Relaxed point defects in AgAlGeSe4 (I-4)

Each is one defect in a periodic cell, named by the atoms that it adds and removes. Nearby atoms may have rearranged, and its site needn't be the most stable one. Unless it was free, the lattice is the bulk crystal's, which may come from another functional.

One Se vacancy (Ag9Al9Ge9Se35), relaxed in r2SCAN:
62
Lattice="0 0 -10.4034 8.7792 -8.7792 -5.2017 -17.5585 0 10.4034" pbc="T T T"
Se 7.461 -7.5 -11.808
Se 4.276 -7.386 -8.974
Se 1.588 -4.207 -9.023
Se -1.619 -1.546 -8.966
Se -1.554 -7.437 -8.933
Al 5.909 -8.728 -7.803
Al 0.003 -2.869 -7.773
Se -4.504 -7.137 -6.702
Se 1.371 -7.169 -6.591
Se -1.359 -4.497 -6.617
Se -4.436 -1.337 -6.608
Ag -8.782 -8.771 -5.171
Ag 2.985 -8.772 -5.19
Ge -5.863 -5.826 -5.214
Ge -0.027 -5.848 -5.178
Ag 2.881 -2.913 -5.209
Ge -5.804 -0.003 -5.193
Ag -2.791 -2.831 -5.113
Se -7.153 -7.206 -3.769
Se -1.402 -7.209 -3.77
Se 4.588 -7.181 -3.756
Se -4.523 -4.457 -3.803
Se -7.137 -1.383 -3.778
Se 1.318 -4.501 -3.748
Se -10.308 -4.434 -3.743
Se -1.17 -1.204 -3.739
Al -8.77 -5.871 -2.55
Al 2.947 -5.846 -2.592
Al -8.718 -0.024 -2.581
Al -2.997 -5.84 -2.546
Se -4.24 -1.565 -1.457
Se 1.596 -7.457 -1.415
Se -13.267 -4.213 -1.435
Se -1.568 -4.242 -1.448
Se -10.031 -1.691 -1.434
Se -4.359 -7.354 -1.219
Se -7.343 -4.615 -1.052
Ag -11.658 -0.018 -0.098
Ge -2.909 -8.752 0.017
Ag -11.659 -5.852 -0.048
Ag -0.006 -5.845 -0.004
Ge -2.933 -2.932 0.003
Ge -14.633 -2.843 -0.044
Ge -8.529 -8.565 0.102
Ge -8.704 -2.996 0.071
Ag -6.655 -6.871 0.646
Se -4.321 -4.312 1.322
Se -13.301 -1.489 1.391
Se -10.144 -4.268 1.47
Se -7.422 -1.549 1.455
Al -5.816 -8.74 2.507
Al -11.735 -2.874 2.603
Al -5.792 -2.924 2.582
Se -7.21 -4.552 3.695
Se -10.3 -7.128 3.788
Se -13.056 -4.496 3.803
Se -16.171 -1.283 3.778
Se -10.345 -1.279 3.756
Ag -8.738 -2.908 5.143
Ge -11.648 -5.793 5.226
Se -13.007 -1.374 6.626
Se -16.014 -1.512 8.884
